Relaxed structures from a DFT study of interstitial F in amorphous In-Zn oxide (In:Zn = 1:3)

They can include metastable forms and reference structures, such as a clean host or a free molecule. Learned potentials proposed many of the starting structures, and made any amorphous part.

A periodic cell (FIn18O81Zn54, charge -1), relaxed in r2SCAN:
154
Lattice="12.2725 0 0 0 12.2725 0 0 0 12.2725" pbc="T T T"
Zn 1.99 0.518 0.06
O 0.229 9.117 0.152
O 6.929 1.867 0.286
O 9.884 6.481 0.269
Zn 2.318 9.333 0.273
Zn 3.243 3.133 0.369
O 12.207 12.132 0.378
In 9.003 1.635 0.467
O 4.662 6.784 0.639
Zn 5.357 4.959 0.683
O 9.365 10.173 0.672
Zn 9.026 8.186 0.785
O 10.892 2.499 0.878
In 10.506 4.565 0.851
O 0.329 4.579 1.166
O 7.225 5.259 1.275
O 1.987 1.941 1.443
O 1.906 7.498 1.35
O 3.907 9.611 1.499
Zn 5.208 11.109 1.475
Zn 5.71 2.142 1.801
O 4.463 3.638 1.85
Zn 12.199 8.62 1.975
Zn 0.271 2.688 2.091
O 9.041 0.483 2.197
Zn 1.062 5.908 2.336
O 7.043 10.754 2.3
Zn 0.164 11.827 2.33
Zn 7.113 6.741 2.443
In 3.789 7.494 2.454
Zn 9.456 10.752 2.531
O 4.898 0.432 2.551
O 8.543 8.105 2.705
O 9.894 4.699 2.839
Zn 3.037 1.124 2.889
Zn 7.941 4.19 2.923
O 11.426 10.202 2.918
Zn 7.292 0.351 3.083
O 11.979 1.208 3.225
O 7.117 2.502 3.19
O 2.772 5.775 3.21
O 11.953 7.129 3.195
Zn 3.241 10.25 3.218
O 2.01 11.695 3.194
O 5.697 7.53 3.465
Zn 10.125 0.882 3.788
In 9.852 6.748 3.781
In 6.726 9.356 3.764
In 3.715 4.144 3.89
O 2.728 8.512 4.002
O 7.901 5.774 4.149
O 0.512 3.669 4.339
O 3.8 2.117 4.446
Zn 10.881 3.961 4.374
O 4.825 10.139 4.5
O 9.336 11.371 4.491
Zn 1.016 7.864 4.553
Zn 4.796 12.106 4.739
O 5.538 4.499 4.819
O 6.653 0.357 4.932
Zn 0.119 1.806 5.098
In 6.196 2.5 5.127
Zn 1.55 11.407 5.103
O 10.281 2.25 5.158
Zn 6.221 6.282 5.196
O 10.217 8.217 5.293
In 10.965 10.265 5.269
Zn 3.828 8.648 5.548
O 10.335 5.384 5.634
O 0.716 9.582 5.57
O 12.067 12.088 5.576
O 7.474 9.464 5.713
Zn 1.058 4.763 5.884
Zn 7.919 11.437 5.942
O 3.2 12.178 5.909
O 2.955 4.319 5.971
Zn 8.434 4.891 5.952
O 0.962 6.718 6.105
Zn 11.415 7.064 6.347
O 5.007 7.342 6.366
O 7.704 3.186 6.472
In 3.188 2.277 6.601
O 7.657 6.442 6.803
O 1.131 1.88 6.877
Zn 3.968 5.649 6.913
O 5.228 1.857 6.978
In 9.425 1.998 7.024
In 8.844 8.271 6.98
Zn 6.01 8.994 6.957
Zn 0.183 0.118 7.446
O 3.313 9.157 7.439
Zn 1.293 9.314 7.379
O 10.076 10.047 7.415
O 8.232 0.282 7.547
O 5.773 10.885 7.601
In 3.639 11.242 7.703
O 0.251 4.63 7.761
Zn 10.595 5.129 7.788
O 10.369 7.06 8.03
Zn 6.254 0.509 8.144
Zn 6.352 3.165 8.066
O 5.331 4.812 8.064
O 1.521 11.177 8.139
O 10.951 1.024 8.185
O 9.858 3.535 8.334
Zn 0.915 6.311 8.539
O 7.279 8.504 8.492
O 2.867 6.164 8.557
In 6.834 6.263 8.742
In 0.614 2.783 8.764
O 2.863 3.055 8.793
O 0.606 8.293 8.821
Zn 11.113 9.18 8.836
In 9.621 11.909 9.14
In 3.664 7.996 9.223
F 7.552 4.272 9.307
Zn 6.488 10.234 9.335
O 4.218 0.012 9.375
O 6.529 1.788 9.608
In 4 4.715 9.766
Zn 3.161 1.543 9.929
O 11.465 10.99 9.858
O 5.193 6.7 10.018
Zn 1.101 11.469 10.016
Zn 9.904 3.05 10.141
O 8.368 6.558 10.21
O 4.957 9.383 10.198
O 8.152 10.735 10.171
O 1.189 1.153 10.288
Zn 8.378 8.616 10.273
Zn 10.35 6.687 10.425
O 12.22 6.17 10.45
O 11.865 3.283 10.554
O 10.321 8.666 10.579
Zn 0.558 7.983 10.842
O 9.81 1.088 10.852
Zn 4.177 10.994 10.921
Zn 7.021 3.208 10.979
O 2.535 8.032 10.986
Zn 5.671 1.007 11.228
O 5.328 4.06 11.257
Zn 0.659 4.644 11.44
Zn 11.761 1.479 11.524
O 2.61 4.675 11.508
Zn 5.589 7.897 11.545
O 2.354 11.034 11.509
O 8.901 3.764 11.699
O 3.809 1.468 11.761
In 11.066 10.484 11.824
Zn 8.115 5.658 11.866
O 5.829 11.449 11.937
O 7.335 8.545 12.025
Zn 2.815 6.496 12.154
Zn 7.544 10.551 12.179

A periodic cell (FIn18O81Zn54, charge -1), relaxed in HSE06:
154
Lattice="12.2725 0 0 0 12.2725 0 0 0 12.2725" pbc="T T T"
Zn 1.996 0.521 0.031
O 0.224 9.115 0.159
O 6.943 1.865 0.292
O 9.892 6.465 0.258
Zn 2.324 9.326 0.269
Zn 3.256 3.129 0.365
O 12.21 12.132 0.371
In 9.009 1.64 0.473
O 4.67 6.793 0.643
Zn 5.363 4.964 0.691
O 9.37 10.187 0.654
Zn 9.035 8.19 0.765
O 10.885 2.508 0.864
In 10.5 4.566 0.869
O 0.314 4.583 1.165
O 7.224 5.274 1.279
O 1.92 7.496 1.342
O 1.991 1.934 1.429
O 3.915 9.612 1.506
Zn 5.238 11.1 1.483
Zn 5.716 2.141 1.811
O 4.468 3.635 1.849
Zn 12.173 8.635 1.984
Zn 0.27 2.669 2.063
O 9.036 0.493 2.199
Zn 1.066 5.92 2.325
O 7.056 10.741 2.349
Zn 0.161 11.834 2.333
Zn 7.133 6.764 2.446
In 3.785 7.49 2.45
Zn 9.429 10.748 2.528
O 4.904 0.424 2.558
O 8.583 8.088 2.684
O 9.887 4.702 2.844
Zn 3.035 1.115 2.88
Zn 7.922 4.207 2.921
O 11.41 10.216 2.916
Zn 7.298 0.352 3.103
O 11.975 1.215 3.225
O 7.113 2.509 3.203
O 2.788 5.758 3.185
O 11.953 7.134 3.191
Zn 3.234 10.236 3.216
O 2.01 11.687 3.2
O 5.697 7.543 3.453
Zn 10.132 0.87 3.799
In 9.854 6.745 3.781
In 6.686 9.362 3.792
In 3.728 4.145 3.888
O 2.724 8.496 3.997
O 7.901 5.785 4.153
O 3.774 2.127 4.435
O 0.492 3.667 4.377
Zn 10.865 3.954 4.385
O 4.805 10.141 4.517
O 9.343 11.371 4.503
Zn 1.007 7.867 4.561
Zn 4.797 12.11 4.745
O 5.541 4.491 4.814
O 6.651 0.367 4.946
Zn 0.101 1.815 5.111
In 6.208 2.505 5.133
Zn 1.543 11.414 5.106
O 10.264 2.242 5.173
Zn 6.213 6.282 5.19
O 10.214 8.21 5.283
In 10.961 10.264 5.275
O 10.324 5.38 5.639
Zn 3.807 8.643 5.552
O 0.704 9.586 5.572
O 12.066 12.093 5.58
O 7.477 9.455 5.707
Zn 1.067 4.769 5.894
Zn 7.926 11.436 5.947
O 3.199 12.183 5.92
O 2.966 4.319 5.968
Zn 8.422 4.899 5.957
O 0.949 6.723 6.11
Zn 11.399 7.058 6.349
O 4.999 7.346 6.356
O 7.701 3.185 6.473
In 3.187 2.28 6.577
O 7.644 6.447 6.81
O 1.143 1.888 6.908
Zn 3.967 5.646 6.931
O 5.216 1.872 6.963
In 9.415 1.994 7.033
In 8.849 8.255 6.971
Zn 6.02 8.983 6.952
Zn 1.29 9.322 7.384
O 10.078 10.017 7.392
Zn 0.173 0.136 7.45
O 3.308 9.154 7.454
O 8.221 0.284 7.555
O 5.759 10.877 7.591
In 3.631 11.233 7.696
O 0.268 4.633 7.777
Zn 10.613 5.1 7.777
O 10.357 7.038 8.028
Zn 6.239 0.515 8.127
Zn 6.345 3.169 8.066
O 5.333 4.821 8.079
O 1.517 11.183 8.135
O 10.911 0.994 8.179
O 9.838 3.526 8.334
O 7.289 8.5 8.482
O 2.874 6.17 8.572
Zn 0.918 6.324 8.551
In 6.839 6.262 8.747
In 0.687 2.815 8.782
O 2.89 3.064 8.804
O 0.587 8.305 8.82
Zn 11.096 9.19 8.844
In 3.668 7.996 9.228
In 9.607 11.925 9.158
F 7.544 4.273 9.314
Zn 6.482 10.219 9.311
O 4.218 12.267 9.357
O 6.51 1.786 9.605
In 4.011 4.725 9.776
Zn 3.186 1.533 9.918
O 11.447 10.998 9.873
O 5.198 6.71 10.007
Zn 1.097 11.469 10.01
Zn 9.926 3.048 10.143
O 8.146 10.738 10.143
O 8.361 6.552 10.205
O 4.955 9.38 10.193
O 1.207 1.152 10.285
Zn 8.381 8.602 10.256
Zn 10.352 6.693 10.421
O 11.891 3.275 10.537
O 12.225 6.173 10.454
O 10.317 8.667 10.585
Zn 0.559 7.986 10.842
O 9.799 1.087 10.865
Zn 4.183 10.996 10.915
Zn 7.016 3.198 10.976
O 2.536 8.032 10.976
Zn 5.686 0.999 11.24
O 5.335 4.077 11.258
Zn 0.66 4.65 11.447
Zn 11.755 1.47 11.506
O 2.616 4.678 11.506
Zn 5.592 7.902 11.541
O 2.357 11.026 11.5
O 8.906 3.759 11.702
O 3.822 1.466 11.751
In 11.078 10.486 11.832
Zn 8.132 5.646 11.865
O 5.837 11.44 11.943
O 7.344 8.545 12.008
Zn 2.835 6.502 12.147
Zn 7.562 10.546 12.125
